Relaxed structures from a DFT study of a Ge dangling bond (backed by two Si and one Ge) near the interface of SiO2 on relaxed Si0.25Ge0.75(001)

They can include metastable forms and reference structures, such as a clean host or a free molecule. Learned potentials proposed many of the starting structures, and made any amorphous part.

A reaction's end (Ge70H5O73Si66, net moment 1 μB), relaxed in r2SCAN:
214
Lattice="11.2212 0 0 0 11.2212 0 0.0683 0.5976 30.4881" pbc="T T T"
O 10.581 5.561 0.102
O 11.141 0.316 0.35
O 3.577 11.125 0.438
Ge 6.679 1.175 0.5
Ge 1.677 7.425 0.481
O 5.375 9.299 0.46
Si 4.801 4.819 0.707
Si 6.686 6.381 0.72
Si 0.973 1.485 0.813
Si 10.086 10.372 0.823
Si 9.642 4.492 0.89
Si 5.888 8.37 1.715
Si 2.766 0.377 1.818
Ge 5.674 2.937 1.925
Ge 2.912 5.815 1.865
Ge 8.348 0.187 2.028
Ge 0.104 8.645 1.956
Ge 11.055 3.036 2.108
Ge 8.315 5.749 2.318
Ge 4.177 1.605 3.325
Ge 1.462 4.408 3.328
Ge 4.303 7.263 3.281
Ge 7.051 9.821 3.319
Ge 1.585 10.026 3.311
Ge 9.866 7.272 3.415
Ge 9.713 1.596 3.516
Ge 7.016 4.193 3.585
Ge 0.041 0.136 4.744
Si 2.918 8.623 4.74
Ge 5.591 11.308 4.685
Si 2.832 3.007 4.751
Ge 5.572 5.746 4.788
Ge 0.034 5.786 4.772
Si 8.482 8.613 4.819
Si 8.44 2.941 4.986
Ge 1.44 1.598 6.129
Ge 1.476 7.225 6.119
Ge 7.066 7.17 6.138
Ge 6.999 1.488 6.187
Si 4.178 4.364 6.17
Si 9.864 4.383 6.198
Si 4.233 9.975 6.151
Si 9.858 9.98 6.168
Ge 2.849 0.16 7.54
Ge 5.591 2.961 7.55
Ge 5.636 8.596 7.533
Ge 0.032 2.986 7.565
Ge 2.822 5.774 7.559
Ge 8.463 5.767 7.574
Ge 0.031 8.596 7.557
Ge 8.464 11.345 7.577
Ge 4.205 1.581 9.009
Ge 9.843 1.577 8.987
Ge 7.052 4.335 8.979
Ge 1.439 4.364 9.002
Ge 4.227 7.199 8.968
Ge 9.833 7.198 9.003
Ge 1.457 9.976 8.994
Ge 7.052 9.952 8.996
Si 2.845 3.001 10.396
Si 8.471 2.97 10.376
Ge 11.215 5.741 10.403
Ge 5.613 5.756 10.369
Si 2.861 8.587 10.383
Si 8.435 8.59 10.391
Ge 0.027 11.378 10.407
Ge 5.637 11.377 10.401
Si 9.811 9.964 11.732
Ge 1.464 1.614 11.792
Ge 7.083 1.6 11.783
Si 9.818 4.327 11.776
Si 4.214 4.374 11.762
Ge 1.455 7.162 11.75
Ge 7.03 7.182 11.766
Si 4.236 9.962 11.755
Ge 8.418 5.719 13.142
Ge 11.187 8.55 13.079
Ge 2.897 11.384 13.147
Ge 11.241 3.008 13.215
Ge 5.659 3.059 13.151
Ge 2.831 5.728 13.2
Ge 5.584 8.57 13.187
Ge 8.49 11.371 13.175
Ge 1.393 9.961 14.433
Ge 9.845 7.088 14.532
Ge 4.332 1.604 14.568
Ge 9.842 1.601 14.638
Ge 4.138 7.195 14.645
Ge 7.102 9.91 14.564
Ge 1.449 4.352 14.717
Ge 6.985 4.465 14.684
Si 8.526 8.515 15.914
Si 2.672 8.603 15.937
Si 2.874 2.871 16.032
Si 8.426 3.029 15.978
Ge 0.074 11.348 15.967
Ge 5.79 11.377 15.972
Ge 11.244 5.828 16.125
Ge 5.562 5.934 16.156
Ge 3.783 10.415 16.974
Si 2.041 0.868 17.116
Si 10.297 9.511 17.126
Si 7.227 1.555 17.335
Si 0.835 7.843 17.259
Si 4.263 4.269 17.369
Si 7.068 7.409 17.424
Ge 9.893 4.227 17.479
H 10.908 3.184 17.973
O 8.422 0.906 18.292
O 4.128 7.516 18.274
O 7.71 6.291 18.414
O 6.648 8.658 18.423
Si 5.559 2.666 18.535
O 3.253 4.976 18.531
H 3.629 6.743 18.572
O 9.846 9.922 18.666
O 1.872 0.785 18.782
O 1.053 7.672 18.909
H 3.981 8.202 18.934
O 4.357 1.638 18.988
Si 8.873 5.521 19.225
Si 9.002 11.095 19.397
Si 2.928 1.56 19.735
O 0.871 5.196 19.702
Si 2.342 4.561 19.816
O 9.944 6.628 19.766
O 2.223 2.987 19.947
O 6.253 3.178 19.908
Si 6.687 9.188 19.947
Si 0.322 6.699 19.98
O 7.697 10.441 20.118
O 5.181 9.628 20.432
O 9.996 0.625 20.46
O 8.166 4.844 20.53
Si 6.722 4.266 20.985
O 5.58 5.415 21.036
O 7.171 8.017 20.98
O 3.231 0.941 21.18
O 2.984 5.106 21.183
O 3.962 7.491 21.31
O 0.67 7.173 21.48
Si 4.231 5.951 21.727
Si 4.435 8.978 21.736
Si 10.581 11.473 21.935
O 3.144 9.806 22.218
O 10.073 9.958 22.157
O 0.972 11.453 22.181
O 6.852 3.499 22.388
Si 2.577 11.325 22.384
Si 6.967 7.988 22.59
O 5.577 8.801 22.895
O 9.932 1.25 23.022
O 6.9 6.474 23.142
Si 0.525 6.916 23.066
O 4.245 5.795 23.335
O 11.033 5.502 23.376
O 8.184 8.653 23.367
Si 9.692 9.153 23.493
O 10.797 8.024 23.737
O 3.113 0.638 23.814
O 1.961 6.99 23.785
Si 6.581 3.054 23.911
O 5.197 2.245 24.065
O 7.728 2.002 24.34
Si 9.341 1.964 24.344
O 9.849 3.474 24.344
Si 3.223 6.293 24.495
Si 10.146 5.01 24.637
Si 7.187 5.932 24.65
O 6.595 4.425 24.798
O 8.789 5.869 24.825
O 9.671 10.098 24.766
Si 4.092 1.385 24.873
O 2.791 5.01 25.357
O 3.944 7.386 25.436
O 9.825 1.238 25.71
O 3.186 2.433 25.694
O 6.537 7 25.695
O 4.779 11.588 25.946
O 10.988 5.151 26.001
Si 10.235 10.923 25.995
O 0.628 10.788 26.106
Si 3.223 3.872 26.409
Si 5.202 7.596 26.434
O 5.231 9.162 26.863
O 4.669 4.187 27.054
Si 4.522 10.588 27.213
O 9.59 10.302 27.345
O 2.914 10.44 27.364
Si 1.432 11.033 27.498
O 2.201 3.848 27.634
Si 10.742 5.086 27.59
O 1.332 1.384 27.814
O 5.02 6.71 27.777
O 9.237 5.592 27.936
O 10.951 3.566 28.151
Si 5.25 5.159 28.204
O 6.813 4.758 28.322
O 0.592 6.104 28.27
Si 1.185 2.873 28.396
Si 10.304 9.755 28.691
O 0.644 10.228 28.665
O 5.048 11.169 28.65
O 10.343 8.157 28.869
Si 8.08 5.435 29.053
Si 0.185 7.085 29.5
O 4.528 4.961 29.638
H 7.434 2.32 29.742
O 7.539 6.834 29.723
O 9.495 10.396 29.928
O 1.569 2.846 29.957
O 8.677 4.479 30.238
Si 5.104 11.342 30.288
H 2.749 9.045 30.439

A reaction's end (Ge70H5O73Si66, net moment 1 μB), relaxed in r2SCAN:
214
Lattice="11.2212 0 0 0 11.2212 0 0.0683 0.5976 30.4881" pbc="T T T"
O 10.593 5.557 0.104
O 11.151 0.321 0.346
O 3.587 11.125 0.437
Ge 6.686 1.177 0.493
Ge 1.685 7.427 0.476
O 5.387 9.301 0.45
Si 4.808 4.82 0.705
Si 6.692 6.382 0.715
Si 0.986 1.489 0.804
Si 10.097 10.377 0.822
Si 9.648 4.493 0.889
Si 5.897 8.374 1.708
Si 2.776 0.381 1.814
Ge 5.685 2.94 1.923
Ge 2.921 5.819 1.862
Ge 8.357 0.194 2.025
Ge 0.115 8.65 1.954
Ge 11.066 3.038 2.102
Ge 8.323 5.755 2.314
Ge 4.187 1.61 3.322
Ge 1.47 4.413 3.323
Ge 4.312 7.27 3.276
Ge 7.06 9.826 3.314
Ge 1.596 10.031 3.31
Ge 9.875 7.277 3.412
Ge 9.724 1.601 3.512
Ge 7.026 4.198 3.582
Ge 0.051 0.142 4.74
Ge 5.601 0.092 4.681
Si 2.842 3.015 4.747
Si 2.931 8.629 4.74
Ge 0.044 5.792 4.769
Ge 5.582 5.753 4.783
Si 8.491 8.619 4.815
Si 8.452 2.947 4.983
Ge 1.45 1.605 6.123
Ge 1.485 7.231 6.117
Ge 7.075 7.176 6.134
Ge 7.009 1.495 6.183
Si 4.188 4.372 6.165
Si 9.874 4.39 6.197
Si 4.245 9.983 6.151
Si 9.868 9.987 6.163
Ge 2.859 0.17 7.537
Ge 5.601 2.971 7.545
Ge 5.651 8.604 7.533
Ge 0.045 2.992 7.563
Ge 2.833 5.781 7.557
Ge 8.471 5.775 7.57
Ge 0.04 8.604 7.553
Ge 8.477 11.352 7.574
Ge 4.215 1.593 9.005
Ge 9.854 1.585 8.985
Ge 7.061 4.345 8.976
Ge 1.451 4.369 9.001
Ge 4.235 7.21 8.964
Ge 9.842 7.207 8.998
Ge 1.465 9.986 8.989
Ge 7.071 9.96 8.997
Si 2.859 3.008 10.401
Si 8.482 2.98 10.373
Ge 11.224 5.748 10.394
Ge 5.621 5.77 10.364
Si 2.867 8.599 10.379
Si 8.455 8.597 10.399
Ge 0.038 11.386 10.41
Ge 5.65 11.388 10.39
Ge 1.459 7.17 11.741
Si 4.247 9.978 11.742
Si 9.831 9.978 11.748
Ge 1.465 1.624 11.799
Ge 7.093 1.609 11.772
Si 9.828 4.341 11.77
Si 4.224 4.395 11.762
Ge 7.037 7.192 11.764
Ge 5.678 3.08 13.136
Ge 8.428 5.731 13.139
Ge 11.213 8.545 13.106
Ge 11.246 3.026 13.219
Ge 2.831 5.747 13.199
Ge 5.592 8.592 13.176
Ge 2.927 11.393 13.157
Ge 8.491 11.379 13.175
Ge 1.418 9.973 14.434
Ge 9.832 7.099 14.55
Ge 4.354 1.647 14.551
Ge 9.842 1.611 14.627
Ge 4.139 7.228 14.621
Ge 7.087 9.938 14.566
Ge 1.448 4.379 14.719
Ge 7.005 4.469 14.677
Si 8.499 8.539 15.921
Ge 0.085 11.352 15.948
Si 2.89 2.909 16.015
Si 8.431 3.032 15.991
Ge 5.773 11.412 15.964
Ge 11.233 5.839 16.14
Ge 5.562 5.928 16.139
Si 2.982 8.329 16.454
Ge 3.776 10.488 17.005
Si 2.029 0.92 17.093
Si 10.285 9.532 17.108
Si 7.215 1.562 17.34
Si 0.791 7.869 17.272
Si 4.268 4.296 17.386
Si 7.052 7.397 17.422
Ge 9.901 4.224 17.491
O 3.798 7.453 17.65
H 10.924 3.184 17.974
O 8.415 0.909 18.29
O 7.731 6.286 18.394
Si 5.549 2.684 18.533
O 6.528 8.581 18.453
H 4.037 10.286 18.503
O 3.29 4.906 18.594
H 3.504 7.582 18.559
O 1.832 0.844 18.749
O 9.866 9.943 18.651
O 0.991 7.715 18.929
O 4.305 1.715 18.994
Si 8.871 5.515 19.235
Si 8.997 11.093 19.387
Si 2.881 1.582 19.742
O 0.881 5.221 19.689
Si 2.337 4.552 19.846
O 9.931 6.618 19.795
O 6.253 3.176 19.907
O 2.151 2.983 20.035
Si 0.31 6.706 19.996
Si 6.661 9.166 19.956
O 7.697 10.4 20.07
O 9.973 0.617 20.469
O 8.151 4.845 20.533
O 5.205 9.671 20.499
Si 6.71 4.263 20.99
O 5.565 5.407 21.043
O 7.158 8.001 20.991
O 3.197 0.885 21.148
O 2.959 5.093 21.228
O 3.947 7.485 21.202
O 0.663 7.168 21.498
Si 4.21 5.965 21.706
Si 4.408 8.952 21.723
Si 10.558 11.455 21.942
O 3.115 9.768 22.225
O 10.035 9.945 22.162
O 0.947 11.422 22.188
O 6.849 3.488 22.388
Si 2.555 11.292 22.373
Si 6.939 7.959 22.599
O 5.516 8.707 22.907
O 9.917 1.235 23.032
O 6.936 6.44 23.137
Si 0.494 6.908 23.08
O 4.241 5.886 23.32
O 11.012 5.486 23.382
O 8.123 8.679 23.384
Si 9.646 9.143 23.497
O 10.733 7.997 23.734
O 3.102 0.624 23.795
O 1.92 6.999 23.819
Si 6.571 3.039 23.907
O 5.188 2.225 24.047
O 7.717 1.99 24.347
Si 9.329 1.95 24.353
O 9.843 3.457 24.358
Si 3.208 6.315 24.496
Si 10.137 4.994 24.649
Si 7.178 5.91 24.655
O 6.572 4.407 24.798
O 9.659 10.086 24.773
Si 4.082 1.367 24.855
O 8.776 5.84 24.864
O 2.816 4.994 25.325
O 3.909 7.393 25.468
O 9.814 1.225 25.72
O 3.188 2.42 25.685
O 6.51 6.985 25.68
O 4.769 11.57 25.93
O 10.994 5.139 26.005
Si 10.227 10.91 25.999
O 0.62 10.778 26.108
Si 3.228 3.863 26.391
Si 5.189 7.589 26.438
O 5.232 9.155 26.87
O 4.666 4.176 27.057
Si 4.519 10.582 27.207
O 9.586 10.29 27.351
O 2.912 10.434 27.365
Si 1.429 11.027 27.496
O 2.194 3.846 27.608
Si 10.748 5.082 27.592
O 1.331 1.379 27.809
O 5.022 6.702 27.783
O 9.243 5.59 27.939
O 10.954 3.563 28.161
Si 5.25 5.149 28.203
O 6.816 4.753 28.321
O 0.597 6.102 28.27
Si 1.19 2.87 28.387
O 5.048 11.173 28.642
Si 10.305 9.751 28.695
O 0.644 10.226 28.667
O 10.345 8.153 28.877
Si 8.083 5.432 29.051
Si 0.192 7.083 29.5
O 4.533 4.952 29.64
H 7.442 2.325 29.737
O 7.544 6.833 29.719
O 1.587 2.844 29.946
O 9.5 10.395 29.933
O 8.68 4.48 30.24
Si 5.111 11.344 30.279
H 2.757 9.046 30.432

A reaction's end (Ge70H5O73Si66, net moment 1 μB), relaxed in r2SCAN:
214
Lattice="11.2212 0 0 0 11.2212 0 0.0683 0.5976 30.4881" pbc="T T T"
O 10.589 5.57 0.107
O 11.148 0.33 0.352
O 3.584 11.131 0.439
Ge 6.683 1.183 0.498
Ge 1.682 7.434 0.483
O 5.384 9.307 0.456
Si 4.807 4.834 0.712
Si 6.695 6.391 0.725
Si 0.983 1.496 0.816
Si 10.091 10.386 0.82
Si 9.649 4.501 0.892
Si 5.893 8.38 1.714
Si 2.773 0.382 1.819
Ge 5.678 2.945 1.923
Ge 2.916 5.824 1.868
Ge 8.351 0.197 2.028
Ge 0.106 8.654 1.954
Ge 11.061 3.043 2.111
Ge 8.321 5.756 2.323
Ge 4.183 1.611 3.325
Ge 1.467 4.415 3.329
Ge 4.308 7.272 3.282
Ge 7.056 9.828 3.319
Ge 1.589 10.032 3.312
Ge 9.871 7.279 3.417
Ge 9.718 1.602 3.517
Ge 7.02 4.198 3.586
Ge 0.044 0.141 4.744
Ge 5.595 0.091 4.685
Si 2.921 8.627 4.742
Si 2.836 3.011 4.752
Ge 0.038 5.791 4.773
Ge 5.575 5.751 4.787
Si 8.485 8.618 4.82
Si 8.443 2.945 4.987
Ge 1.443 1.601 6.129
Ge 1.48 7.226 6.12
Ge 7.069 7.173 6.139
Ge 7.003 1.491 6.187
Si 4.182 4.367 6.17
Si 9.867 4.386 6.199
Si 4.237 9.978 6.152
Si 9.862 9.983 6.168
Ge 2.851 0.16 7.54
Ge 5.593 2.961 7.549
Ge 5.638 8.597 7.535
Ge 0.034 2.986 7.566
Ge 2.824 5.774 7.56
Ge 8.464 5.767 7.573
Ge 0.034 8.596 7.556
Ge 8.468 11.346 7.578
Ge 4.208 1.579 9.008
Ge 9.846 1.576 8.989
Ge 7.054 4.334 8.978
Ge 1.442 4.361 9.003
Ge 4.226 7.198 8.97
Ge 9.836 7.196 9.001
Ge 1.459 9.974 8.993
Ge 7.058 9.952 8.996
Si 2.846 2.994 10.396
Si 8.47 2.968 10.376
Ge 11.216 5.739 10.401
Ge 5.61 5.752 10.368
Si 2.86 8.586 10.387
Si 8.438 8.585 10.39
Ge 0.028 11.371 10.407
Ge 5.64 11.374 10.4
Si 9.813 9.956 11.735
Ge 1.468 1.601 11.791
Ge 7.084 1.598 11.784
Si 9.819 4.324 11.773
Si 4.214 4.367 11.762
Ge 1.451 7.159 11.753
Ge 7.026 7.179 11.761
Si 4.242 9.959 11.756
Ge 8.413 5.718 13.134
Ge 11.186 8.543 13.092
Ge 11.24 2.994 13.204
Ge 5.654 3.051 13.154
Ge 2.826 5.719 13.195
Ge 5.588 8.567 13.189
Ge 2.911 11.38 13.154
Ge 8.485 11.359 13.172
Ge 1.408 9.954 14.436
Ge 9.821 7.085 14.538
Ge 4.341 1.597 14.585
Ge 9.842 1.585 14.623
Ge 4.138 7.184 14.637
Ge 7.093 9.914 14.575
Ge 1.448 4.331 14.703
Ge 6.991 4.457 14.678
Si 8.507 8.521 15.935
Si 2.674 8.583 15.944
Si 2.883 2.878 16.034
Si 8.421 3.004 15.963
Ge 0.089 11.345 15.956
Ge 5.77 11.357 16.002
Ge 11.218 5.784 16.095
Ge 5.558 5.915 16.145
Si 2.048 0.88 17.114
Si 10.323 9.497 17.102
Ge 3.783 10.368 17.068
Si 0.815 7.774 17.217
Si 7.234 1.544 17.341
Si 4.257 4.291 17.388
Si 7.046 7.392 17.432
Ge 9.889 4.184 17.462
H 10.91 3.145 17.947
O 8.455 0.895 18.269
O 7.721 6.262 18.381
Si 5.543 2.644 18.54
O 3.282 5.069 18.508
O 6.49 8.553 18.467
O 9.947 9.938 18.653
O 1.825 0.907 18.779
O 4.372 1.552 18.928
O 0.988 7.567 18.874
Si 8.847 5.456 19.204
H 1.784 10.304 19.438
Si 9.047 11.082 19.37
H 2.034 8.801 19.583
Si 2.971 1.569 19.735
O 0.869 5.116 19.687
O 2.456 9.664 19.7
Si 2.401 4.618 19.795
O 9.915 6.538 19.789
O 2.406 3.044 19.965
O 6.14 3.141 19.962
Si 0.29 6.599 19.978
Si 6.674 9.17 19.962
O 7.748 10.374 20.029
O 10.008 0.622 20.453
O 8.119 4.765 20.481
O 5.258 9.734 20.527
Si 6.668 4.253 20.99
O 5.571 5.442 21.021
O 7.183 8.002 20.987
O 3.234 0.923 21.171
O 2.961 5.214 21.173
O 3.987 7.558 21.27
O 0.66 7.124 21.455
Si 4.233 6.025 21.706
Si 4.453 9.03 21.759
Si 10.588 11.472 21.935
O 10.065 9.961 22.149
O 0.977 11.44 22.172
O 6.823 3.52 22.404
O 3.223 9.846 22.392
Si 2.586 11.337 22.401
Si 6.977 7.972 22.598
O 5.588 8.76 22.922
O 9.937 1.254 23.017
O 6.944 6.452 23.14
Si 0.53 6.9 23.051
O 4.261 5.852 23.316
O 11.041 5.489 23.385
O 8.189 8.652 23.374
Si 9.698 9.148 23.483
O 10.8 8.014 23.703
O 3.058 0.743 23.818
O 1.963 6.997 23.769
Si 6.576 3.066 23.926
O 5.186 2.275 24.093
O 7.722 1.999 24.324
Si 9.335 1.964 24.337
O 9.838 3.475 24.351
Si 3.234 6.316 24.482
Si 10.153 5.007 24.649
Si 7.206 5.936 24.659
O 6.616 4.429 24.822
O 9.708 10.087 24.762
Si 4.07 1.418 24.885
O 8.807 5.877 24.854
O 2.807 5.022 25.337
O 3.939 7.399 25.447
O 9.812 1.234 25.703
O 3.185 2.454 25.741
O 6.539 7.012 25.685
O 4.756 11.596 25.936
O 11.002 5.137 26.011
Si 10.243 10.926 25.992
O 0.636 10.816 26.117
Si 3.224 3.906 26.418
Si 5.208 7.614 26.428
O 5.237 9.181 26.855
O 4.67 4.225 27.059
Si 4.52 10.601 27.208
O 9.595 10.302 27.34
O 2.915 10.446 27.382
Si 1.438 11.054 27.509
O 2.2 3.89 27.644
Si 10.75 5.093 27.598
O 1.353 1.405 27.829
O 5.04 6.741 27.784
O 9.245 5.601 27.941
O 10.959 3.578 28.176
Si 5.258 5.189 28.208
O 6.817 4.773 28.33
O 0.594 6.122 28.271
Si 1.2 2.896 28.407
O 5.054 11.182 28.646
Si 10.306 9.77 28.691
O 0.643 10.25 28.672
O 10.346 8.173 28.881
Si 8.087 5.447 29.057
Si 0.189 7.098 29.504
O 4.532 4.989 29.641
H 7.442 2.33 29.744
O 7.55 6.846 29.731
O 9.495 10.415 29.926
O 1.588 2.864 29.968
O 8.683 4.489 30.243
Si 5.109 11.35 30.282
H 2.755 9.055 30.445

A reaction's end (Ge70H5O73Si66, net moment 1 μB), relaxed in r2SCAN:
214
Lattice="11.2212 0 0 0 11.2212 0 0.0683 0.5976 30.4881" pbc="T T T"
O 10.582 5.578 0.107
O 11.15 0.334 0.348
O 3.584 11.136 0.438
Ge 6.685 1.184 0.504
Ge 1.682 7.434 0.482
O 5.38 9.309 0.466
Si 4.805 4.828 0.708
Si 6.691 6.389 0.721
Si 0.983 1.503 0.807
Si 10.095 10.388 0.82
Si 9.646 4.504 0.89
Si 5.894 8.377 1.717
Si 2.771 0.388 1.815
Ge 5.677 2.946 1.927
Ge 2.916 5.823 1.866
Ge 8.355 0.196 2.029
Ge 0.108 8.656 1.955
Ge 11.06 3.046 2.108
Ge 8.318 5.757 2.322
Ge 4.182 1.61 3.327
Ge 1.466 4.415 3.329
Ge 4.308 7.269 3.283
Ge 7.06 9.827 3.319
Ge 1.59 10.036 3.311
Ge 9.87 7.28 3.416
Ge 9.719 1.604 3.516
Ge 7.019 4.2 3.588
Ge 0.043 0.142 4.744
Si 2.921 8.628 4.74
Ge 5.597 11.31 4.685
Si 2.834 3.012 4.753
Ge 0.037 5.791 4.773
Ge 5.573 5.75 4.791
Si 8.485 8.617 4.822
Si 8.443 2.945 4.987
Ge 1.44 1.602 6.131
Ge 1.479 7.227 6.12
Ge 7.068 7.173 6.141
Ge 7.003 1.492 6.189
Si 4.18 4.366 6.173
Si 9.867 4.386 6.2
Si 4.24 9.976 6.151
Si 9.862 9.984 6.169
Ge 2.854 0.161 7.535
Ge 5.635 8.593 7.54
Ge 0.031 2.987 7.572
Ge 5.591 2.961 7.552
Ge 2.821 5.773 7.563
Ge 8.463 5.767 7.574
Ge 0.033 8.596 7.556
Ge 8.467 11.346 7.58
Ge 4.202 1.581 9.009
Ge 9.845 1.574 8.995
Ge 7.053 4.335 8.981
Ge 1.439 4.363 9.011
Ge 4.225 7.191 8.977
Ge 9.833 7.197 9.001
Ge 1.468 9.973 8.986
Ge 7.053 9.954 8.997
Si 2.843 2.995 10.405
Si 8.464 2.967 10.38
Ge 5.607 5.742 10.38
Ge 11.212 5.743 10.407
Si 2.857 8.582 10.388
Si 8.434 8.586 10.387
Ge 0.044 11.371 10.4
Ge 5.63 11.375 10.399
Si 9.826 9.956 11.713
Ge 1.47 1.6 11.803
Ge 7.066 1.599 11.784
Si 9.815 4.324 11.774
Si 4.213 4.356 11.784
Ge 1.449 7.16 11.763
Ge 7.021 7.182 11.763
Si 4.235 9.957 11.757
Ge 8.404 5.716 13.131
Ge 11.177 8.547 13.094
Ge 8.496 11.364 13.129
Ge 5.637 3.022 13.195
Ge 11.234 2.995 13.209
Ge 2.826 5.721 13.207
Ge 5.581 8.572 13.193
Ge 2.91 11.37 13.167
Ge 1.376 9.973 14.44
Ge 9.816 7.075 14.541
Ge 7.128 9.915 14.533
Ge 4.334 1.551 14.643
Ge 9.802 1.6 14.61
Ge 1.451 4.322 14.713
Ge 6.979 4.469 14.683
Ge 4.135 7.19 14.655
Si 2.546 8.504 15.913
Si 8.489 8.514 15.922
Ge 11.248 11.361 15.944
Si 8.425 3.045 15.968
Ge 5.939 11.427 15.959
Si 2.868 2.854 16.06
Ge 11.196 5.756 16.105
Ge 5.551 5.914 16.163
Si 10.287 9.501 17.088
Si 1.903 0.927 17.186
Si 0.727 7.746 17.211
H 4.841 10.507 17.209
Si 7.273 1.599 17.361
Si 4.252 4.282 17.404
Si 7.042 7.402 17.444
Ge 3.273 10.148 17.445
Ge 9.898 4.18 17.471
H 10.913 3.135 17.952
O 8.495 0.954 18.287
O 7.74 6.274 18.376
O 3.292 5.117 18.492
O 6.509 8.567 18.487
Si 5.508 2.604 18.555
O 9.943 9.958 18.636
O 1.7 1.073 18.83
O 4.32 1.505 18.897
O 0.963 7.637 18.873
Si 8.854 5.452 19.202
H 2.266 8.999 19.216
O 2.932 9.699 19.159
Si 9.078 11.116 19.368
Si 2.933 1.604 19.745
O 0.888 5.162 19.664
Si 2.425 4.683 19.795
O 9.916 6.53 19.806
O 2.52 3.122 20.017
O 6.101 3.072 19.992
Si 0.295 6.64 19.976
Si 6.715 9.203 19.972
O 7.783 10.407 20.024
O 8.103 4.722 20.442
O 10.039 0.64 20.458
O 5.323 9.806 20.548
Si 6.665 4.205 20.981
O 5.572 5.395 21.018
O 7.207 8.039 21.01
O 3.207 0.958 21.179
O 2.946 5.325 21.166
O 4.104 7.581 21.233
O 0.655 7.161 21.456
Si 4.267 6.049 21.698
Si 4.495 9.064 21.733
Si 10.59 11.478 21.944
O 10.048 9.972 22.151
O 0.973 11.434 22.211
O 3.183 9.828 22.26
O 6.859 3.5 22.405
Si 2.584 11.332 22.39
Si 6.977 8.008 22.618
O 5.596 8.82 22.937
O 9.933 1.264 23.019
Si 0.532 6.922 23.049
O 6.919 6.48 23.14
O 4.273 5.878 23.308
O 11.035 5.513 23.375
O 8.195 8.657 23.412
Si 9.701 9.164 23.495
O 10.813 8.039 23.715
O 3.107 0.671 23.817
O 1.967 7.004 23.767
Si 6.588 3.061 23.928
O 5.203 2.256 24.084
Si 9.35 1.976 24.346
O 9.855 3.488 24.343
O 7.737 2.011 24.358
Si 3.239 6.322 24.475
Si 10.151 5.023 24.638
Si 7.193 5.942 24.65
O 6.6 4.436 24.807
O 8.795 5.879 24.837
O 9.715 10.115 24.764
Si 4.091 1.397 24.879
O 2.824 5.016 25.317
O 3.935 7.403 25.45
O 9.847 1.255 25.71
O 3.19 2.443 25.709
O 6.534 7.008 25.692
O 10.997 5.163 26.002
Si 10.26 10.942 25.996
O 4.776 11.596 25.951
O 0.652 10.81 26.12
Si 3.23 3.893 26.396
Si 5.204 7.608 26.434
O 5.241 9.173 26.869
O 4.671 4.205 27.055
Si 4.532 10.598 27.218
O 9.607 10.319 27.343
O 2.927 10.447 27.391
Si 1.449 11.051 27.514
O 2.198 3.881 27.617
Si 10.748 5.098 27.589
O 1.357 1.403 27.83
O 5.028 6.725 27.783
O 9.243 5.603 27.938
O 10.958 3.578 28.154
Si 5.254 5.173 28.204
O 6.816 4.768 28.327
O 0.594 6.117 28.274
Si 1.198 2.897 28.394
Si 10.313 9.773 28.691
O 0.653 10.248 28.677
O 5.067 11.181 28.654
O 10.35 8.175 28.871
Si 8.085 5.445 29.053
Si 0.188 7.099 29.502
O 4.532 4.973 29.639
H 7.44 2.332 29.748
O 7.546 6.844 29.727
O 9.501 10.413 29.927
O 1.581 2.875 29.957
O 8.683 4.489 30.239
Si 5.113 11.352 30.29
H 2.757 9.054 30.444
